Relaxed structures from a DFT study of Cu(hfac)(vtms) adsorbed on Al-terminated θ-CuAl2(001) precovered with 21.9 Cu per nm²

They can include metastable forms and reference structures, such as a clean host or a free molecule. Learned potentials proposed many of the starting structures, and made any amorphous part.

A slab (Al80C10Cu71F6H13O2Si), relaxed in rev-vdW-DF2 with the first 60 atoms held:
183
Lattice="13.5152 0 0 0 13.5152 0 0 0 30" pbc="T T F"
Al 2.275 0.068 6
Al 5.474 0.428 6
Al 13.447 2.275 6
Al 3.131 2.635 6
Al 7.681 2.771 6
Al 10.88 3.131 6
Al 5.338 4.978 6
Al 8.537 5.338 6
Al 13.087 5.474 6
Al 2.771 5.834 6
Al 10.744 7.681 6
Al 0.428 8.041 6
Al 4.978 8.177 6
Al 8.177 8.537 6
Al 2.635 10.384 6
Al 5.834 10.744 6
Al 10.384 10.88 6
Al 0.068 11.24 6
Al 8.041 13.087 6
Al 11.24 13.447 6
Cu 0 0 7.218
Cu 9.461 1.352 7.218
Cu 5.406 2.703 7.218
Cu 1.352 4.055 7.218
Cu 10.812 5.406 7.218
Cu 6.758 6.758 7.218
Cu 2.703 8.109 7.218
Cu 12.164 9.461 7.218
Cu 8.109 10.812 7.218
Cu 4.055 12.164 7.218
Al 3.987 0.924 8.435
Al 7.186 1.284 8.435
Al 11.736 1.419 8.435
Al 1.419 1.779 8.435
Al 9.393 3.627 8.435
Al 12.591 3.987 8.435
Al 3.627 4.122 8.435
Al 6.826 4.482 8.435
Al 1.284 6.33 8.435
Al 4.482 6.69 8.435
Al 9.033 6.826 8.435
Al 12.232 7.186 8.435
Al 6.69 9.033 8.435
Al 9.889 9.393 8.435
Al 0.924 9.529 8.435
Al 4.122 9.889 8.435
Al 12.096 11.736 8.435
Al 1.779 12.096 8.435
Al 6.33 12.232 8.435
Al 9.529 12.591 8.435
Cu 0 0 9.653
Cu 9.461 1.352 9.653
Cu 5.406 2.703 9.653
Cu 1.352 4.055 9.653
Cu 10.812 5.406 9.653
Cu 6.758 6.758 9.653
Cu 2.703 8.109 9.653
Cu 12.164 9.461 9.653
Cu 8.109 10.812 9.653
Cu 4.055 12.164 9.653
Al 3.127 2.601 10.595
Al 4.984 8.19 10.63
Al 5.398 4.979 10.697
Al 13.086 5.375 10.744
Al 2.766 5.842 10.703
Al 11.226 13.444 10.656
Al 7.623 2.704 10.768
Al 8.539 5.457 10.796
Al 0.468 8.064 10.751
Al 2.596 10.405 10.804
Al 5.848 10.823 10.771
Al 2.216 13.487 10.759
Al 5.476 0.45 10.857
Al 10.783 7.661 10.937
Al 8.203 8.546 10.915
Al 10.377 10.848 10.909
Al 0.02 11.22 10.883
Al 8.042 13.066 10.873
Al 13.5 2.276 10.951
Al 10.761 3.18 10.959
Cu 2.829 8.159 12.136
Cu 4.049 12.213 12.113
Cu 9.363 1.287 12.23
Cu 5.205 2.712 12.193
Cu 6.677 6.917 12.214
Cu 12.167 9.378 12.23
Cu 8.018 10.774 12.225
Cu 0 13.432 12.233
Cu 1.616 3.857 12.285
Cu 10.816 5.453 12.253
Cu 2.736 1.451 12.635
Cu 8.603 3.865 12.637
Cu 13.074 6.843 12.645
Cu 4.03 5.156 12.657
Cu 5.495 9.275 12.689
Cu 10.93 12.655 12.889
Al 11.755 1.585 12.985
Al 12.896 4.427 13.415
Al 6.3 4.671 13.492
Al 1.926 6.146 13.467
Al 3.305 10.222 13.485
Al 4.816 0.606 13.6
Al 7.33 1.895 13.594
Al 8.777 6.259 13.559
Al 0.753 8.855 13.553
Al 10.083 10.102 13.578
Al 2.024 12.716 13.608
Al 12.951 11.307 13.706
Al 6.014 11.538 13.664
Al 8.541 12.791 13.747
Al 4.691 7.216 13.923
Al 7.534 8.819 13.88
Al 0.83 1.922 14.009
Al 11.287 7.54 14.045
Al 3.421 3.405 14.194
Al 10.39 3.75 14.193
Cu 12.7 0.075 14.871
Cu 10.2 0.994 14.932
Cu 0.212 6.669 15.08
Cu 2.628 8.297 15.124
Cu 1.615 10.684 15.143
Cu 6.459 0.01 15.202
Cu 3.045 1.142 15.234
Cu 12.288 2.542 15.232
Cu 7.895 4.026 15.197
Cu 4.946 9.596 15.187
Cu 10.719 11.99 15.235
Cu 4.008 12.129 15.204
Cu 5.568 2.47 15.317
Cu 1 4.195 15.299
Cu 9.284 8.004 15.395
Cu 7.129 6.443 15.452
Cu 5.096 4.93 15.632
Cu 2.802 5.881 15.782
Cu 11.207 9.615 15.811
Cu 8.815 10.412 15.788
Cu 12.096 4.896 15.873
Cu 9.7 5.637 15.886
Cu 8.04 1.723 16.002
Cu 0.052 8.942 15.977
Cu 1.396 12.978 15.962
Cu 6.532 11.251 16.105
Cu 12.957 11.381 16.16
Cu 8.599 12.83 16.212
Cu 4.873 7.354 16.28
Cu 6.982 8.779 16.293
Cu 10.019 3.164 16.413
Cu 11.677 7.245 16.425
Cu 0.895 1.855 16.452
Cu 3.179 3.465 16.538
Cu 0.538 5.806 17.32
H 1.144 8.272 18.153
H 2.926 6.631 18.301
F 4.078 0.994 18.417
O 2.638 3.334 18.434
H 11.206 7.941 18.385
C 2.009 2.222 18.525
C 0.589 2.037 18.564
O 13.275 4.324 18.595
C 13.145 3.084 18.718
H 0.244 1.037 18.829
F 10.754 3.414 18.819
H 11.292 6.187 18.847
C 1.982 6.471 18.838
C 0.961 7.385 18.784
F 2.274 13.323 18.784
C 2.863 1.017 18.993
F 11.455 1.349 18.986
C 11.379 7.22 19.217
C 11.773 2.627 19.281
H 1.968 5.614 19.516
H 12.962 10.008 19.737
H 10.55 7.394 19.923
Si 13.051 7.536 20.023
F 3.05 1.133 20.335
F 11.774 2.753 20.631
C 13.111 9.327 20.591
H 13.324 5.298 21.084
H 0.563 9.574 21.053
H 12.319 9.533 21.326
C 13.322 6.339 21.439
H 0.761 6.532 21.949
H 12.516 6.437 22.182

A slab (Al80C10Cu71F6H13O2Si), relaxed in rev-vdW-DF2 with the first 60 atoms held:
183
Lattice="13.5152 0 0 0 13.5152 0 0 0 30" pbc="T T F"
Al 2.275 0.068 6
Al 5.474 0.428 6
Al 13.447 2.275 6
Al 3.131 2.635 6
Al 7.681 2.771 6
Al 10.88 3.131 6
Al 5.338 4.978 6
Al 8.537 5.338 6
Al 13.087 5.474 6
Al 2.771 5.834 6
Al 10.744 7.681 6
Al 0.428 8.041 6
Al 4.978 8.177 6
Al 8.177 8.537 6
Al 2.635 10.384 6
Al 5.834 10.744 6
Al 10.384 10.88 6
Al 0.068 11.24 6
Al 8.041 13.087 6
Al 11.24 13.447 6
Cu 0 0 7.218
Cu 9.461 1.352 7.218
Cu 5.406 2.703 7.218
Cu 1.352 4.055 7.218
Cu 10.812 5.406 7.218
Cu 6.758 6.758 7.218
Cu 2.703 8.109 7.218
Cu 12.164 9.461 7.218
Cu 8.109 10.812 7.218
Cu 4.055 12.164 7.218
Al 3.987 0.924 8.435
Al 7.186 1.284 8.435
Al 11.736 1.419 8.435
Al 1.419 1.779 8.435
Al 9.393 3.627 8.435
Al 12.591 3.987 8.435
Al 3.627 4.122 8.435
Al 6.826 4.482 8.435
Al 1.284 6.33 8.435
Al 4.482 6.69 8.435
Al 9.033 6.826 8.435
Al 12.232 7.186 8.435
Al 6.69 9.033 8.435
Al 9.889 9.393 8.435
Al 0.924 9.529 8.435
Al 4.122 9.889 8.435
Al 12.096 11.736 8.435
Al 1.779 12.096 8.435
Al 6.33 12.232 8.435
Al 9.529 12.591 8.435
Cu 0 0 9.653
Cu 9.461 1.352 9.653
Cu 5.406 2.703 9.653
Cu 1.352 4.055 9.653
Cu 10.812 5.406 9.653
Cu 6.758 6.758 9.653
Cu 2.703 8.109 9.653
Cu 12.164 9.461 9.653
Cu 8.109 10.812 9.653
Cu 4.055 12.164 9.653
Al 3.127 2.601 10.595
Al 4.984 8.189 10.631
Al 5.399 4.979 10.696
Al 13.086 5.375 10.744
Al 2.766 5.842 10.704
Al 11.226 13.443 10.656
Al 7.623 2.704 10.768
Al 8.539 5.458 10.796
Al 0.468 8.063 10.751
Al 2.597 10.405 10.804
Al 5.848 10.823 10.771
Al 2.216 13.487 10.757
Al 5.477 0.45 10.856
Al 10.783 7.661 10.937
Al 8.204 8.547 10.914
Al 10.378 10.848 10.91
Al 0.02 11.219 10.882
Al 8.043 13.065 10.873
Al 13.501 2.276 10.951
Al 10.762 3.179 10.958
Cu 2.829 8.157 12.136
Cu 4.05 12.213 12.113
Cu 9.366 1.286 12.229
Cu 5.208 2.711 12.191
Cu 6.681 6.916 12.214
Cu 12.169 9.377 12.23
Cu 8.019 10.773 12.225
Cu 0.001 13.431 12.233
Cu 1.617 3.857 12.284
Cu 10.82 5.452 12.253
Cu 2.74 1.447 12.634
Cu 8.61 3.863 12.635
Cu 13.08 6.84 12.647
Cu 4.035 5.157 12.658
Cu 5.502 9.275 12.689
Cu 10.932 12.654 12.89
Al 11.757 1.584 12.985
Al 12.899 4.426 13.416
Al 6.306 4.669 13.488
Al 1.932 6.144 13.473
Al 3.309 10.22 13.483
Al 4.82 0.607 13.6
Al 7.334 1.894 13.592
Al 8.781 6.256 13.56
Al 0.754 8.854 13.554
Al 10.086 10.102 13.579
Al 2.025 12.714 13.607
Al 12.954 11.306 13.706
Al 6.017 11.538 13.663
Al 8.545 12.791 13.747
Al 4.697 7.217 13.922
Al 7.54 8.818 13.88
Al 0.832 1.922 14.005
Al 11.29 7.54 14.043
Al 3.422 3.401 14.188
Al 10.394 3.75 14.194
Cu 12.706 0.073 14.872
Cu 10.205 0.992 14.932
Cu 0.216 6.667 15.083
Cu 2.632 8.297 15.124
Cu 1.617 10.681 15.143
Cu 6.463 0.011 15.202
Cu 3.048 1.14 15.232
Cu 12.292 2.54 15.231
Cu 7.902 4.025 15.194
Cu 4.949 9.598 15.186
Cu 10.723 11.988 15.236
Cu 4.01 12.129 15.203
Cu 5.573 2.476 15.312
Cu 1.002 4.191 15.301
Cu 7.129 6.442 15.448
Cu 9.288 8.002 15.397
Cu 5.087 4.938 15.617
Cu 2.794 5.885 15.793
Cu 11.21 9.613 15.814
Cu 8.818 10.41 15.789
Cu 12.098 4.893 15.876
Cu 9.703 5.636 15.889
Cu 8.044 1.722 16
Cu 0.055 8.939 15.98
Cu 1.402 12.973 15.962
Cu 6.537 11.251 16.105
Cu 12.961 11.379 16.161
Cu 8.603 12.829 16.211
Cu 4.873 7.356 16.28
Cu 6.984 8.778 16.291
Cu 0.899 1.849 16.448
Cu 10.024 3.162 16.414
Cu 11.679 7.243 16.424
Cu 3.186 3.465 16.533
Cu 0.536 5.801 17.324
H 1.127 8.267 18.168
H 2.925 6.642 18.297
F 4.114 1.006 18.41
O 2.658 3.335 18.434
H 11.208 7.92 18.403
C 2.037 2.22 18.528
C 0.619 2.025 18.563
O 13.287 4.305 18.592
C 13.166 3.064 18.712
H 0.281 1.022 18.829
F 10.773 3.379 18.813
C 1.985 6.469 18.837
C 0.956 7.374 18.795
F 2.32 13.323 18.782
H 11.289 6.165 18.856
C 2.901 1.021 18.991
F 11.485 1.316 18.958
C 11.378 7.196 19.233
C 11.796 2.592 19.268
H 1.983 5.607 19.508
H 12.958 9.98 19.795
H 10.548 7.368 19.939
Si 13.05 7.503 20.041
F 3.093 1.137 20.332
F 11.794 2.704 20.618
C 13.11 9.284 20.637
H 13.329 5.25 21.07
H 0.562 9.524 21.102
C 13.327 6.286 21.438
H 12.319 9.477 21.378
H 0.769 6.473 21.948
H 12.524 6.373 22.186

A slab (Al80C10Cu71F6H13O2Si), relaxed in rev-vdW-DF2 with the first 60 atoms held:
183
Lattice="13.5152 0 0 0 13.5152 0 0 0 30" pbc="T T F"
Al 2.275 0.068 6
Al 5.474 0.428 6
Al 13.447 2.275 6
Al 3.131 2.635 6
Al 7.681 2.771 6
Al 10.88 3.131 6
Al 5.338 4.978 6
Al 8.537 5.338 6
Al 13.087 5.474 6
Al 2.771 5.834 6
Al 10.744 7.681 6
Al 0.428 8.041 6
Al 4.978 8.177 6
Al 8.177 8.537 6
Al 2.635 10.384 6
Al 5.834 10.744 6
Al 10.384 10.88 6
Al 0.068 11.24 6
Al 8.041 13.087 6
Al 11.24 13.447 6
Cu 0 0 7.218
Cu 9.461 1.352 7.218
Cu 5.406 2.703 7.218
Cu 1.352 4.055 7.218
Cu 10.812 5.406 7.218
Cu 6.758 6.758 7.218
Cu 2.703 8.109 7.218
Cu 12.164 9.461 7.218
Cu 8.109 10.812 7.218
Cu 4.055 12.164 7.218
Al 3.987 0.924 8.435
Al 7.186 1.284 8.435
Al 11.736 1.419 8.435
Al 1.419 1.779 8.435
Al 9.393 3.627 8.435
Al 12.591 3.987 8.435
Al 3.627 4.122 8.435
Al 6.826 4.482 8.435
Al 1.284 6.33 8.435
Al 4.482 6.69 8.435
Al 9.033 6.826 8.435
Al 12.232 7.186 8.435
Al 6.69 9.033 8.435
Al 9.889 9.393 8.435
Al 0.924 9.529 8.435
Al 4.122 9.889 8.435
Al 12.096 11.736 8.435
Al 1.779 12.096 8.435
Al 6.33 12.232 8.435
Al 9.529 12.591 8.435
Cu 0 0 9.653
Cu 9.461 1.352 9.653
Cu 5.406 2.703 9.653
Cu 1.352 4.055 9.653
Cu 10.812 5.406 9.653
Cu 6.758 6.758 9.653
Cu 2.703 8.109 9.653
Cu 12.164 9.461 9.653
Cu 8.109 10.812 9.653
Cu 4.055 12.164 9.653
Al 3.126 2.596 10.604
Al 4.981 8.188 10.638
Al 11.223 13.429 10.639
Al 7.64 2.737 10.75
Al 5.376 4.992 10.695
Al 2.747 5.846 10.719
Al 0.462 8.047 10.727
Al 5.485 0.447 10.848
Al 13.081 5.333 10.782
Al 8.544 5.472 10.82
Al 2.596 10.405 10.807
Al 5.856 10.833 10.769
Al 2.208 13.478 10.781
Al 13.471 2.274 10.919
Al 10.756 3.177 10.944
Al 10.797 7.646 10.943
Al 8.224 8.55 10.903
Al 10.384 10.836 10.902
Al 0.02 11.217 10.88
Al 8.039 13.065 10.902
Cu 2.789 8.154 12.124
Cu 4.037 12.193 12.118
Cu 9.39 1.26 12.217
Cu 5.199 2.722 12.193
Cu 1.589 3.876 12.241
Cu 6.706 6.941 12.21
Cu 12.194 9.369 12.221
Cu 8.053 10.783 12.237
Cu 13.509 13.414 12.224
Cu 10.857 5.426 12.287
Cu 8.674 3.843 12.641
Cu 13.088 6.86 12.636
Cu 2.797 1.434 12.667
Cu 4.007 5.145 12.674
Cu 5.513 9.292 12.681
Cu 10.941 12.653 12.875
Al 11.766 1.601 12.975
Al 6.311 4.716 13.441
Al 7.293 1.865 13.461
Al 1.888 6.139 13.484
Al 3.299 10.187 13.495
Al 4.865 0.564 13.583
Al 12.934 4.516 13.554
Al 8.832 6.256 13.555
Al 0.764 8.848 13.587
Al 10.133 10.131 13.579
Al 6.037 11.525 13.646
Al 2.014 12.727 13.648
Al 12.955 11.295 13.72
Al 0.811 2.002 13.852
Al 4.684 7.246 13.867
Al 7.564 8.826 13.861
Al 8.595 12.775 13.88
Al 11.284 7.585 13.984
Al 3.48 3.359 14.189
Al 10.388 3.708 14.32
Cu 12.815 0.101 14.84
Cu 10.267 1.017 14.876
Cu 7.96 4.091 15.087
Cu 0.198 6.659 15.141
Cu 2.611 8.19 15.174
Cu 4.951 9.559 15.185
Cu 1.64 10.667 15.173
Cu 10.768 12.047 15.239
Cu 4.022 12.074 15.21
Cu 6.52 13.472 15.171
Cu 3.199 1.07 15.291
Cu 12.363 2.561 15.258
Cu 5.588 2.342 15.419
Cu 1.095 4.253 15.407
Cu 7.197 6.503 15.395
Cu 9.315 8.044 15.394
Cu 3.18 5.691 15.504
Cu 8.829 10.491 15.736
Cu 8.044 1.768 15.788
Cu 5.431 4.772 15.821
Cu 11.214 9.677 15.843
Cu 12.069 4.903 15.935
Cu 9.701 5.664 15.967
Cu 0.03 8.95 15.994
Cu 1.481 12.975 16.035
Cu 6.531 11.234 16.084
Cu 4.965 7.297 16.233
Cu 13.001 11.419 16.17
Cu 1.1 1.902 16.254
Cu 7.026 8.803 16.28
Cu 11.613 7.292 16.363
Cu 8.685 12.934 16.383
Cu 3.32 3.305 16.519
Cu 9.934 3.161 16.59
Cu 7.229 3.581 17.331
O 10.251 2.082 18.23
H 6.191 5.856 18.254
H 4.398 2.492 18.392
H 3.334 4.005 18.371
C 8.92 0.066 18.494
C 10.102 0.874 18.533
O 7.239 1.81 18.547
H 8.568 5.501 18.54
C 7.605 0.618 18.645
F 5.309 13.438 18.614
F 12.494 0.744 18.672
C 6.496 4.989 18.865
F 11.406 12.38 18.914
H 9.042 12.562 18.869
C 3.895 3.267 18.998
C 7.852 4.805 18.992
F 6.775 11.858 18.986
C 11.358 0.201 19.143
C 6.504 13.175 19.177
H 3.152 2.768 19.639
H 8.273 4.067 19.681
H 3.832 6.39 19.856
Si 5.154 4.278 19.987
F 11.346 0.377 20.493
F 6.375 13.361 20.519
C 4.254 5.779 20.67
H 6.512 2.425 20.962
H 3.422 5.474 21.323
H 4.928 6.42 21.257
C 5.917 3.258 21.357
H 5.134 2.834 22.003
H 6.569 3.883 21.987

A slab (Al80C10Cu71F6H13O2Si), relaxed in rev-vdW-DF2 with the first 60 atoms held:
183
Lattice="13.5152 0 0 0 13.5152 0 0 0 30" pbc="T T F"
Al 2.275 0.068 6
Al 5.474 0.428 6
Al 13.447 2.275 6
Al 3.131 2.635 6
Al 7.681 2.771 6
Al 10.88 3.131 6
Al 5.338 4.978 6
Al 8.537 5.338 6
Al 13.087 5.474 6
Al 2.771 5.834 6
Al 10.744 7.681 6
Al 0.428 8.041 6
Al 4.978 8.177 6
Al 8.177 8.537 6
Al 2.635 10.384 6
Al 5.834 10.744 6
Al 10.384 10.88 6
Al 0.068 11.24 6
Al 8.041 13.087 6
Al 11.24 13.447 6
Cu 0 0 7.218
Cu 9.461 1.352 7.218
Cu 5.406 2.703 7.218
Cu 1.352 4.055 7.218
Cu 10.812 5.406 7.218
Cu 6.758 6.758 7.218
Cu 2.703 8.109 7.218
Cu 12.164 9.461 7.218
Cu 8.109 10.812 7.218
Cu 4.055 12.164 7.218
Al 3.987 0.924 8.435
Al 7.186 1.284 8.435
Al 11.736 1.419 8.435
Al 1.419 1.779 8.435
Al 9.393 3.627 8.435
Al 12.591 3.987 8.435
Al 3.627 4.122 8.435
Al 6.826 4.482 8.435
Al 1.284 6.33 8.435
Al 4.482 6.69 8.435
Al 9.033 6.826 8.435
Al 12.232 7.186 8.435
Al 6.69 9.033 8.435
Al 9.889 9.393 8.435
Al 0.924 9.529 8.435
Al 4.122 9.889 8.435
Al 12.096 11.736 8.435
Al 1.779 12.096 8.435
Al 6.33 12.232 8.435
Al 9.529 12.591 8.435
Cu 0 0 9.653
Cu 9.461 1.352 9.653
Cu 5.406 2.703 9.653
Cu 1.352 4.055 9.653
Cu 10.812 5.406 9.653
Cu 6.758 6.758 9.653
Cu 2.703 8.109 9.653
Cu 12.164 9.461 9.653
Cu 8.109 10.812 9.653
Cu 4.055 12.164 9.653
Al 3.142 2.625 10.625
Al 11.231 13.424 10.643
Al 2.803 5.808 10.748
Al 0.481 8.074 10.744
Al 4.972 8.127 10.661
Al 5.856 10.769 10.68
Al 5.479 0.409 10.813
Al 5.413 4.953 10.764
Al 13.096 5.373 10.775
Al 2.598 10.358 10.846
Al 8.039 13.07 10.847
Al 2.246 13.466 10.75
Al 13.44 2.239 10.88
Al 7.662 2.777 10.866
Al 10.796 3.188 10.904
Al 8.525 5.416 10.884
Al 10.775 7.689 10.905
Al 8.189 8.527 10.887
Al 10.37 10.848 10.896
Al 0.034 11.225 10.894
Cu 4.097 12.019 12.113
Cu 9.364 1.302 12.185
Cu 5.26 2.647 12.197
Cu 1.379 3.868 12.185
Cu 10.772 5.499 12.207
Cu 2.876 8.109 12.192
Cu 12.142 9.434 12.228
Cu 8.013 10.815 12.189
Cu 0.013 13.454 12.229
Cu 6.607 6.921 12.258
Cu 2.532 1.481 12.591
Cu 12.933 6.944 12.586
Cu 5.441 9.409 12.646
Cu 6.948 4.445 12.766
Cu 4.248 5.669 12.795
Al 11.716 1.593 12.94
Cu 10.917 12.659 12.882
Al 1.738 6.134 13.339
Al 4.708 0.517 13.456
Al 12.72 4.533 13.468
Al 8.736 6.209 13.544
Al 0.729 8.91 13.523
Al 2.046 12.696 13.543
Al 7.408 1.982 13.56
Al 9.881 3.592 13.636
Al 3.293 10.158 13.609
Al 10.092 10.188 13.587
Al 7.575 8.822 13.688
Al 12.96 11.383 13.737
Al 8.492 12.822 13.709
Al 3.275 3.537 13.843
Al 6.029 11.502 13.78
Al 0.686 1.956 13.995
Al 11.154 7.605 13.981
Al 4.768 7.677 14.225
Cu 10.018 1.121 14.822
Cu 12.499 0.194 14.913
Cu 5.385 2.445 14.961
Al 5.388 5.012 14.984
Cu 0.099 6.765 15.045
Cu 6.382 0.109 15.131
Cu 2.997 1.219 15.107
Cu 12.139 2.699 15.132
Cu 7.836 4.227 15.077
Cu 1.037 4.329 15.144
Cu 1.59 10.764 15.207
Cu 10.582 12.114 15.245
Cu 3.917 12.239 15.248
Cu 2.373 8.253 15.272
Cu 3.067 5.851 15.378
Cu 9.203 8.187 15.358
Cu 7.173 6.656 15.45
Cu 8.563 10.592 15.594
Cu 11.959 5.022 15.827
Cu 4.37 9.776 15.792
Cu 1.243 13.154 15.844
Cu 9.634 5.813 15.887
Cu 13.39 9.07 15.902
Cu 11.038 9.798 15.922
Cu 7.894 1.909 16.006
Cu 6.681 8.986 15.983
Cu 9.954 3.368 16.088
Cu 3.347 3.477 16.237
Cu 6.274 11.411 16.208
Cu 12.859 11.512 16.16
Cu 8.466 12.993 16.192
Cu 0.994 2.108 16.358
Cu 11.535 7.413 16.351
Cu 4.831 7.293 16.539
Cu 6.282 3.654 16.89
H 0.536 5.715 17.55
H 13.349 2.822 17.923
Cu 3.05 5.607 18.082
O 3.639 3.701 18.232
H 1.632 7.787 18.152
F 4.343 1.056 18.354
H 1.593 2.51 18.426
O 4.863 6.431 18.401
C 4.913 3.372 18.504
C 1.063 5.726 18.521
C 0.558 2.718 18.766
C 5.868 5.706 18.818
C 1.702 6.923 18.825
F 7.249 7.659 18.753
C 5.935 4.308 18.89
C 5.022 1.966 19.081
F 6.306 1.543 19.198
H 11.639 4.813 19.311
H 0.22 1.868 19.376
H 6.815 3.89 19.383
C 7.021 6.507 19.42
F 8.182 5.809 19.453
Si 0.543 4.361 19.711
H 2.079 7.137 19.832
C 12.283 4.733 20.203
F 4.484 1.937 20.341
F 6.722 6.848 20.707
H 11.873 3.938 20.844
H 12.212 5.684 20.752
H 2.706 4.009 20.902
C 1.683 4.289 21.195
H 1.724 5.258 21.716
H 1.328 3.54 21.92

A slab (Al80Cu70), relaxed in rev-vdW-DF2 with the first 60 atoms held:
150
Lattice="13.5152 0 0 0 13.5152 0 0 0 30" pbc="T T F"
Al 2.275 0.068 6
Al 5.474 0.428 6
Al 13.447 2.275 6
Al 3.131 2.635 6
Al 7.681 2.771 6
Al 10.88 3.131 6
Al 5.338 4.978 6
Al 8.537 5.338 6
Al 13.087 5.474 6
Al 2.771 5.834 6
Al 10.744 7.681 6
Al 0.428 8.041 6
Al 4.978 8.177 6
Al 8.177 8.537 6
Al 2.635 10.384 6
Al 5.834 10.744 6
Al 10.384 10.88 6
Al 0.068 11.24 6
Al 8.041 13.087 6
Al 11.24 13.447 6
Cu 0 0 7.218
Cu 9.461 1.352 7.218
Cu 5.406 2.703 7.218
Cu 1.352 4.055 7.218
Cu 10.812 5.406 7.218
Cu 6.758 6.758 7.218
Cu 2.703 8.109 7.218
Cu 12.164 9.461 7.218
Cu 8.109 10.812 7.218
Cu 4.055 12.164 7.218
Al 3.987 0.924 8.435
Al 7.186 1.284 8.435
Al 11.736 1.419 8.435
Al 1.419 1.779 8.435
Al 9.393 3.627 8.435
Al 12.591 3.987 8.435
Al 3.627 4.122 8.435
Al 6.826 4.482 8.435
Al 1.284 6.33 8.435
Al 4.482 6.69 8.435
Al 9.033 6.826 8.435
Al 12.232 7.186 8.435
Al 6.69 9.033 8.435
Al 9.889 9.393 8.435
Al 0.924 9.529 8.435
Al 4.122 9.889 8.435
Al 12.096 11.736 8.435
Al 1.779 12.096 8.435
Al 6.33 12.232 8.435
Al 9.529 12.591 8.435
Cu 0 0 9.653
Cu 9.461 1.352 9.653
Cu 5.406 2.703 9.653
Cu 1.352 4.055 9.653
Cu 10.812 5.406 9.653
Cu 6.758 6.758 9.653
Cu 2.703 8.109 9.653
Cu 12.164 9.461 9.653
Cu 8.109 10.812 9.653
Cu 4.055 12.164 9.653
Al 3.13 2.601 10.609
Al 4.98 8.181 10.644
Al 5.392 4.975 10.695
Al 2.747 5.84 10.706
Al 0.465 8.06 10.737
Al 11.225 13.439 10.652
Al 5.49 0.431 10.832
Al 7.629 2.706 10.771
Al 13.085 5.358 10.774
Al 8.543 5.464 10.801
Al 2.602 10.393 10.819
Al 5.849 10.821 10.767
Al 2.21 13.477 10.777
Al 13.476 2.278 10.934
Al 10.777 7.666 10.925
Al 8.191 8.542 10.916
Al 10.377 10.845 10.905
Al 0.024 11.22 10.883
Al 8.055 13.062 10.882
Al 10.751 3.185 10.969
Cu 4.043 12.197 12.123
Cu 9.374 1.29 12.236
Cu 5.26 2.695 12.158
Cu 1.589 3.899 12.231
Cu 6.663 6.902 12.229
Cu 2.82 8.119 12.153
Cu 12.18 9.382 12.226
Cu 8.021 10.774 12.227
Cu 13.512 13.433 12.227
Cu 10.848 5.462 12.26
Cu 8.601 3.874 12.642
Cu 2.77 1.436 12.66
Cu 4.057 5.294 12.666
Cu 13.126 6.863 12.657
Cu 5.503 9.298 12.691
Cu 10.949 12.661 12.891
Al 11.756 1.588 13.008
Al 12.948 4.528 13.54
Al 6.286 4.659 13.513
Al 3.298 10.2 13.504
Al 4.873 0.596 13.565
Al 7.355 1.906 13.618
Al 1.925 6.115 13.56
Al 8.795 6.248 13.578
Al 0.766 8.86 13.584
Al 10.1 10.142 13.581
Al 2.009 12.736 13.639
Al 12.958 11.31 13.718
Al 6.027 11.537 13.676
Al 8.558 12.806 13.751
Al 0.811 2.039 13.881
Al 7.548 8.813 13.861
Al 4.702 7.284 13.977
Al 11.272 7.581 13.963
Al 3.515 3.405 14.063
Al 10.4 3.763 14.186
Cu 12.799 0.115 14.869
Cu 10.242 1.01 14.976
Cu 6.473 0.013 15.213
Cu 3.155 1.132 15.247
Cu 7.898 4.025 15.206
Cu 0.214 6.663 15.18
Cu 2.594 8.28 15.22
Cu 4.936 9.598 15.214
Cu 1.62 10.696 15.161
Cu 10.747 12.031 15.239
Cu 4.015 12.128 15.207
Cu 12.328 2.578 15.265
Cu 5.571 2.445 15.353
Cu 7.12 6.446 15.439
Cu 9.292 8.019 15.388
Cu 0.951 4.25 15.518
Cu 5.126 4.896 15.685
Cu 2.863 5.848 15.817
Cu 11.207 9.669 15.825
Cu 8.818 10.431 15.772
Cu 12.015 4.913 15.928
Cu 8.058 1.725 16.024
Cu 9.654 5.649 15.954
Cu 0.026 8.962 15.992
Cu 1.479 12.991 16.027
Cu 6.534 11.258 16.116
Cu 12.986 11.431 16.169
Cu 8.614 12.84 16.216
Cu 1.037 1.886 16.288
Cu 4.878 7.337 16.329
Cu 11.596 7.294 16.343
Cu 6.993 8.786 16.274
Cu 10.034 3.172 16.416
Cu 3.157 3.378 16.389
